Relaxed structures from a DFT study of Si on In's site at the In core of the 30° Shockley partial in InP (F-43m)

They can include metastable forms and reference structures, such as a clean host or a free molecule. Learned potentials proposed many of the starting structures, and made any amorphous part.

The defect in the dipole's cell (In287P288Si, charge +3), relaxed in r2SCAN:
576
Lattice="22.3452 -20.4671 0.9988 21.172 20.4671 -0.9253 0 0 16.707" pbc="T T T"
P 13.007 9.785 -0.404
P 27.513 9.783 -0.256
In 15.432 10.631 -0.283
In 29.912 10.636 -0.347
P 15.464 13.203 -0.266
P 17.895 6.389 -0.228
P 25.14 6.376 -0.192
In 20.312 7.228 -0.191
In 27.535 7.237 -0.246
P 20.284 9.783 -0.211
In 22.697 10.629 -0.205
P 22.7 13.185 -0.17
In 17.893 14.039 -0.184
In 25.106 14.036 -0.203
In 25.201 3.826 -0.125
P 17.96 16.602 -0.1
P 25.129 16.59 -0.123
In 20.389 17.468 -0.072
In 15.864 0.44 0.038
In 22.952 0.414 0.031
P 13.526 -0.481 0.142
In 20.707 -2.984 0.174
In 13.552 -3.035 0.293
In 27.994 -2.994 0.259
P 30.522 -7.237 0.399
P 32.945 -3.763 0.394
In 11.18 -6.566 0.481
In 32.939 -6.362 0.498
P 11.23 -4.053 0.492
P 8.743 -7.293 0.615
In 6.348 -3.012 0.733
In 35.345 -2.914 0.862
P 6.387 -0.449 0.866
In 4.054 0.465 0.982
P 42.917 -0.436 1.076
In 40.529 0.437 1.131
P 4.406 2.999 1.239
P 35.377 -0.294 1.331
In 6.861 3.828 1.302
P 6.921 6.385 1.421
In 35.916 3.855 1.536
P 9.973 -0.64 1.629
P 35.947 6.4 1.56
In 9.36 7.195 1.619
P 11.892 2.918 1.718
P 33.509 2.92 1.745
In 31.136 7.295 1.71
P 31.136 9.83 1.729
In 11.796 10.655 1.667
In 14.302 3.821 1.845
P 14.245 6.38 1.765
P 28.756 6.402 1.836
In 16.667 7.228 1.849
P 16.652 9.79 1.815
In 26.308 10.633 1.841
In 28.79 3.856 1.914
P 21.524 6.378 1.906
In 23.93 7.228 1.898
P 23.904 9.782 1.883
In 19.074 10.631 1.875
P 19.092 13.192 1.907
P 26.306 13.185 1.873
In 21.509 14.043 1.926
P 31.511 -0.316 2.038
P 19.185 2.976 1.957
P 26.416 2.971 1.968
In 21.593 3.824 1.976
P 21.564 16.603 2.013
In 23.978 17.468 1.991
P 24.183 -0.445 2.125
In 12.244 0.406 2.144
In 19.359 0.428 2.14
In 26.567 0.423 2.103
In 21.944 -16.612 2.238
P 16.958 -0.426 2.188
P 19.525 -17.479 2.284
P 22.008 -14.056 2.329
In 24.429 -13.204 2.338
In 21.995 -6.395 2.342
P 21.933 -3.84 2.268
In 17.108 -2.978 2.301
In 24.341 -2.997 2.281
Si 33.523 0.709 2.335
In 17.191 -13.205 2.396
P 17.195 -10.653 2.423
P 24.454 -10.643 2.371
In 19.608 -9.798 2.374
In 26.876 -9.797 2.419
P 19.584 -7.243 2.358
P 26.878 -7.228 2.391
In 14.757 -6.4 2.446
P 14.714 -3.846 2.408
P 29.278 -3.788 2.373
In 31.7 -2.916 2.438
In 29.3 -6.373 2.468
In 9.963 -3.104 2.474
P 31.728 -10.691 2.564
In 12.377 -9.809 2.565
P 12.361 -7.266 2.607
P 34.166 -7.227 2.604
In 7.536 -6.441 2.713
In 36.596 -6.398 2.805
P 7.56 -3.891 2.772
In 7.817 0.425 2.799
P 36.653 -3.819 2.882
In 39.111 -3.009 2.992
P 2.957 -0.439 3.087
In 0.571 0.437 3.136
P 39.325 -0.452 3.195
In 36.961 0.417 3.314
P 8.133 2.924 3.375
P 37.116 2.976 3.575
In 10.592 3.718 3.745
P 10.584 6.304 3.729
In 34.777 7.282 3.66
In 32.351 3.972 3.817
P 32.358 6.488 3.78
In 13.001 7.204 3.835
P 13.007 9.782 3.774
In 29.926 10.657 3.832
In 27.545 7.251 3.929
P 27.524 9.799 3.921
In 15.43 10.633 3.892
P 15.455 13.205 3.905
P 15.527 2.969 3.971
P 30.014 2.989 3.983
In 17.951 3.819 4.029
P 17.886 6.377 3.951
P 25.15 6.383 3.986
In 20.304 7.225 3.988
P 20.284 9.784 3.967
In 22.698 10.636 3.973
P 22.713 13.196 4.007
In 17.884 14.037 3.996
In 25.123 14.054 3.975
In 30.153 0.433 4.148
P 22.816 2.971 4.073
In 25.208 3.831 4.052
P 17.943 16.6 4.087
P 25.186 16.614 4.054
In 20.37 17.461 4.109
P 20.598 -0.435 4.218
P 27.787 -0.447 4.201
In 15.667 0.425 4.238
In 22.989 0.422 4.21
P 23.128 -17.475 4.323
In 25.554 -16.613 4.333
In 18.344 -16.606 4.384
P 25.628 -14.056 4.43
In 20.809 -13.197 4.423
P 23.216 -7.238 4.437
In 18.384 -6.391 4.449
P 18.325 -3.838 4.382
P 25.578 -3.842 4.384
In 20.725 -2.987 4.352
In 27.99 -2.996 4.434
P 13.226 -0.436 4.369
P 18.395 -14.054 4.467
In 28.055 -13.214 4.499
P 20.818 -10.642 4.459
P 28.091 -10.648 4.518
In 16.008 -9.792 4.522
In 23.235 -9.796 4.455
P 15.981 -7.245 4.516
In 25.634 -6.401 4.466
In 13.479 -2.985 4.475
P 13.606 -10.652 4.616
In 30.518 -9.808 4.63
P 30.535 -7.226 4.571
P 33.007 -3.743 4.558
In 11.116 -6.355 4.668
In 32.953 -6.343 4.663
P 11.06 -3.767 4.686
P 8.737 -7.261 4.794
In 6.433 -3.004 4.903
In 35.469 -3.004 4.998
P 6.724 -0.443 4.993
In 4.278 0.425 5.128
In 33.629 0.664 5.062
P 42.869 -0.445 5.268
In 40.492 0.434 5.327
P 35.829 -0.485 5.414
P 4.44 2.979 5.406
In 6.882 3.81 5.46
P 6.931 6.374 5.583
In 35.968 3.936 5.66
P 35.988 6.467 5.733
P 33.59 3.087 5.839
In 9.363 7.196 5.786
In 11.793 10.656 5.841
P 11.841 2.883 5.926
P 14.23 6.357 5.946
In 31.145 7.288 5.892
P 31.139 9.825 5.907
In 14.273 3.791 6.035
P 28.76 6.401 6.01
In 16.655 7.217 6.025
P 16.646 9.782 5.991
In 26.306 10.629 6.017
P 19.19 2.978 6.131
P 26.421 2.97 6.145
In 21.596 3.826 6.149
In 28.794 3.855 6.053
P 21.525 6.379 6.081
In 23.931 7.228 6.072
P 23.901 9.781 6.059
In 19.069 10.627 6.052
P 19.09 13.189 6.083
P 26.298 13.179 6.056
In 21.508 14.044 6.1
P 31.537 -0.372 6.193
P 21.566 16.604 6.184
In 23.98 17.477 6.152
P 16.976 -0.435 6.286
P 24.196 -0.44 6.316
In 19.369 0.428 6.276
In 26.587 0.422 6.289
In 21.936 -16.61 6.418
P 19.519 -17.48 6.458
P 22.004 -14.055 6.505
In 24.422 -13.198 6.515
P 24.449 -10.64 6.547
P 19.591 -7.229 6.542
In 22.003 -6.388 6.522
P 14.715 -3.855 6.534
P 21.939 -3.833 6.453
P 29.272 -3.818 6.537
In 17.107 -2.986 6.457
In 24.348 -2.992 6.459
In 17.226 -13.169 6.568
P 17.212 -10.623 6.607
In 19.623 -9.781 6.554
In 26.872 -9.801 6.598
P 26.872 -7.236 6.565
In 14.763 -6.406 6.602
In 29.293 -6.391 6.64
In 31.685 -2.923 6.566
In 12.106 0.4 6.565
P 31.727 -10.692 6.736
In 12.378 -9.814 6.695
P 12.364 -7.272 6.694
P 34.163 -7.228 6.778
In 7.53 -6.454 6.905
In 9.928 -3.103 6.916
In 36.601 -6.431 7.001
P 7.528 -3.909 6.995
P 36.666 -3.864 7.094
In 39.104 -3.008 7.187
P 2.984 -0.427 7.184
In 7.674 0.44 7.228
In 0.589 0.436 7.268
P 39.322 -0.449 7.423
In 36.971 0.481 7.491
P 8.086 2.959 7.578
P 9.929 -0.63 7.741
P 37.116 3.02 7.729
In 34.776 7.315 7.826
In 10.558 3.737 7.942
In 32.36 3.921 7.92
P 10.573 6.317 7.907
P 13.005 9.783 7.948
P 32.376 6.455 7.958
In 12.994 7.206 8.012
In 29.915 10.634 8.01
P 15.556 2.975 8.145
P 30.014 3.007 8.145
P 17.892 6.393 8.128
In 27.54 7.236 8.102
P 20.282 9.786 8.145
P 27.515 9.783 8.098
In 15.433 10.622 8.076
P 15.464 13.191 8.098
In 30.214 0.47 8.242
P 22.81 2.967 8.25
In 17.966 3.839 8.201
In 25.203 3.826 8.224
P 25.144 6.377 8.162
In 20.31 7.23 8.164
In 22.695 10.631 8.151
P 22.696 13.187 8.187
In 17.89 14.037 8.175
In 25.103 14.037 8.153
P 25.125 16.591 8.235
P 17.957 16.602 8.27
In 20.387 17.467 8.291
P 20.556 -0.428 8.398
P 27.846 -0.443 8.373
In 15.863 0.442 8.393
In 22.96 0.417 8.384
P 23.134 -17.477 8.494
In 25.563 -16.618 8.494
In 20.71 -2.98 8.527
P 13.525 -0.481 8.496
In 18.359 -16.599 8.562
P 25.631 -14.061 8.596
P 18.404 -14.048 8.644
In 20.817 -13.194 8.603
P 20.826 -10.64 8.637
In 23.241 -9.794 8.635
P 23.224 -7.236 8.614
In 18.372 -6.381 8.627
In 25.64 -6.398 8.641
P 18.304 -3.826 8.56
P 25.59 -3.837 8.56
In 13.552 -3.035 8.647
In 28.005 -2.998 8.596
In 28.061 -13.23 8.667
P 28.09 -10.661 8.692
In 15.997 -9.778 8.699
P 15.963 -7.228 8.697
P 30.527 -7.239 8.748
P 32.968 -3.757 8.721
P 13.582 -10.61 8.794
In 30.516 -9.82 8.807
In 11.18 -6.566 8.835
In 32.943 -6.357 8.838
P 11.23 -4.052 8.846
P 8.744 -7.294 8.971
In 6.346 -3.013 9.091
In 35.415 -3.025 9.161
P 6.382 -0.449 9.225
In 4.047 0.463 9.344
P 42.929 -0.439 9.449
P 35.716 -0.458 9.535
In 40.543 0.433 9.512
P 4.402 2.997 9.596
In 6.857 3.826 9.657
In 35.991 3.945 9.83
P 6.918 6.383 9.774
In 33.554 0.675 9.942
P 35.984 6.472 9.897
P 9.972 -0.641 9.984
P 33.571 3.155 10.042
In 9.358 7.192 9.972
In 11.792 10.652 10.019
P 11.891 2.918 10.071
P 14.243 6.382 10.119
In 31.152 7.279 10.058
P 31.143 9.818 10.085
In 14.301 3.823 10.199
In 28.793 3.856 10.228
P 28.765 6.4 10.184
In 16.665 7.23 10.207
P 16.649 9.792 10.179
P 23.905 9.781 10.236
In 19.071 10.632 10.232
In 26.31 10.632 10.194
P 26.307 13.184 10.226
P 19.185 2.977 10.31
P 26.423 2.968 10.315
In 21.593 3.825 10.328
P 21.525 6.378 10.259
In 23.932 7.228 10.25
P 19.087 13.194 10.268
In 21.505 14.044 10.285
In 23.974 17.468 10.35
P 31.389 -0.437 10.431
In 26.595 0.42 10.44
P 21.558 16.604 10.377
P 16.96 -0.425 10.541
P 24.204 -0.441 10.474
In 12.243 0.406 10.498
In 19.361 0.429 10.493
P 19.527 -17.479 10.64
In 21.945 -16.615 10.596
P 21.939 -3.833 10.62
In 24.349 -2.994 10.629
P 22.008 -14.059 10.684
In 17.227 -13.167 10.74
In 24.428 -13.21 10.692
P 24.448 -10.65 10.725
In 19.623 -9.781 10.725
P 19.591 -7.229 10.71
P 26.863 -7.245 10.743
In 22.003 -6.387 10.694
P 29.252 -3.835 10.718
In 17.109 -2.977 10.654
P 17.211 -10.623 10.775
In 26.87 -9.811 10.772
In 14.759 -6.398 10.799
In 29.284 -6.408 10.817
P 14.715 -3.844 10.762
In 9.964 -3.106 10.829
In 31.677 -3.001 10.769
P 31.724 -10.695 10.917
In 12.38 -9.809 10.917
P 12.362 -7.266 10.96
P 34.159 -7.231 10.955
In 7.539 -6.446 11.069
P 7.562 -3.895 11.127
In 36.593 -6.422 11.176
In 7.817 0.426 11.153
P 36.642 -3.846 11.263
In 39.09 -3.014 11.357
P 2.948 -0.438 11.452
In 0.559 0.435 11.513
P 39.29 -0.45 11.577
In 36.945 0.484 11.65
P 8.133 2.925 11.729
P 37.104 3.022 11.91
In 34.788 7.282 12.009
In 10.592 3.719 12.099
In 32.319 3.957 12.146
P 10.583 6.305 12.083
P 32.369 6.475 12.147
P 13.004 9.785 12.129
In 12.999 7.206 12.19
In 29.934 10.643 12.19
P 15.527 2.969 12.325
P 29.991 3.005 12.331
P 17.887 6.376 12.305
P 25.154 6.38 12.337
In 20.304 7.224 12.341
In 27.549 7.249 12.277
P 20.286 9.782 12.32
P 27.527 9.796 12.273
In 15.426 10.639 12.258
In 22.699 10.634 12.326
P 15.446 13.214 12.286
In 25.125 14.052 12.327
P 22.818 2.969 12.423
In 17.951 3.818 12.383
In 25.21 3.828 12.399
P 22.715 13.193 12.36
In 17.878 14.042 12.356
P 25.189 16.613 12.407
In 30.127 0.471 12.49
P 17.926 16.607 12.454
In 20.357 17.464 12.471
P 27.783 -0.457 12.565
P 20.604 -0.434 12.569
In 15.666 0.424 12.591
In 22.998 0.421 12.557
P 23.121 -17.477 12.686
In 18.355 -16.599 12.739
In 25.55 -16.617 12.691
P 18.327 -3.837 12.735
P 25.574 -3.845 12.737
In 20.728 -2.986 12.704
P 13.226 -0.437 12.723
P 25.623 -14.061 12.786
P 18.397 -14.048 12.82
In 20.813 -13.195 12.778
P 20.818 -10.64 12.813
In 23.235 -9.797 12.81
P 23.213 -7.239 12.79
In 18.385 -6.389 12.803
In 25.631 -6.406 12.819
In 13.479 -2.987 12.829
In 27.989 -3.011 12.779
In 28.051 -13.221 12.855
P 28.085 -10.656 12.873
In 16.009 -9.79 12.875
P 15.981 -7.243 12.87
P 30.522 -7.242 12.927
P 32.967 -3.772 12.919
P 13.606 -10.653 12.971
In 30.513 -9.821 12.986
In 11.118 -6.36 13.023
In 32.942 -6.371 13.022
P 11.061 -3.771 13.04
P 8.741 -7.273 13.149
In 6.436 -3.004 13.255
P 6.726 -0.444 13.346
In 35.412 -3.02 13.353
In 4.282 0.425 13.483
P 42.825 -0.44 13.64
P 35.683 -0.447 13.717
In 40.435 0.435 13.717
P 4.442 2.978 13.761
In 6.884 3.811 13.815
P 6.931 6.375 13.938
In 35.981 3.937 14.027
P 35.979 6.464 14.093
In 9.363 7.196 14.142
In 33.522 0.667 14.191
P 33.561 3.147 14.23
In 11.794 10.657 14.199
P 11.842 2.884 14.279
P 14.23 6.358 14.299
In 31.155 7.263 14.268
P 16.648 9.78 14.347
P 31.143 9.805 14.269
In 14.274 3.791 14.388
In 28.775 3.868 14.418
P 21.526 6.376 14.433
P 28.758 6.408 14.365
In 16.655 7.215 14.38
In 23.932 7.225 14.422
P 23.903 9.778 14.41
In 19.071 10.625 14.404
In 26.307 10.626 14.369
P 19.093 13.188 14.434
P 26.3 13.177 14.407
P 19.191 2.975 14.483
P 26.412 2.966 14.497
In 21.598 3.823 14.501
In 21.511 14.042 14.452
P 21.57 16.602 14.533
In 23.983 17.476 14.502
P 31.359 -0.45 14.61
P 16.977 -0.437 14.638
In 19.371 0.425 14.627
P 24.192 -0.443 14.671
In 26.582 0.419 14.654
P 19.5 -17.481 14.826
In 21.925 -16.614 14.779
P 21.937 -3.835 14.807
In 17.106 -2.988 14.81
In 24.347 -2.995 14.814
P 21.995 -14.058 14.864
In 17.222 -13.171 14.922
In 24.415 -13.203 14.871
P 24.442 -10.646 14.902
In 19.62 -9.784 14.908
P 19.588 -7.232 14.896
P 26.858 -7.247 14.92
In 22.001 -6.391 14.877
P 14.714 -3.858 14.888
P 29.237 -3.841 14.899
In 12.108 0.4 14.918
P 17.207 -10.627 14.961
In 26.865 -9.811 14.953
In 14.762 -6.41 14.957
In 29.278 -6.413 14.996
In 31.656 -3.01 14.954
P 31.727 -10.691 15.094
In 12.379 -9.823 15.054
P 12.364 -7.28 15.05
P 34.158 -7.225 15.141
In 7.531 -6.456 15.255
P 7.531 -3.911 15.346
In 9.929 -3.104 15.268
In 36.581 -6.385 15.369
P 36.607 -3.797 15.485
In 39.069 -3.002 15.548
P 2.983 -0.428 15.533
In 0.589 0.436 15.616
In 7.679 0.441 15.578
P 39.187 -0.436 15.803
In 36.805 0.484 15.924
P 8.09 2.96 15.931
P 9.932 -0.631 16.093
P 37.076 3.015 16.114
In 34.769 7.293 16.201
In 10.561 3.738 16.295
P 10.575 6.319 16.261
P 32.374 6.419 16.347
In 32.337 3.879 16.371
In 12.997 7.207 16.366
P 15.557 2.974 16.498
P 29.976 3.014 16.508
P 22.808 2.966 16.604
In 17.968 3.836 16.554
In 30.173 0.49 16.681
P 23.135 -17.477 16.846
In 25.563 -16.617 16.847
P 20.55 -0.432 16.751
P 27.818 -0.442 16.753
In 18.334 -16.607 16.929
P 18.302 -3.832 16.915
P 25.583 -3.84 16.919
P 18.386 -14.056 17.002
P 25.63 -14.06 16.95
In 20.803 -13.2 16.961
In 28.061 -13.229 17.022
P 28.089 -10.661 17.047
P 20.818 -10.646 16.992
In 23.234 -9.798 16.991
P 23.219 -7.24 16.97
In 18.368 -6.387 16.982
In 25.636 -6.401 17
In 15.991 -9.789 17.057
P 15.959 -7.237 17.053
P 13.578 -10.63 17.154
In 30.514 -9.819 17.164
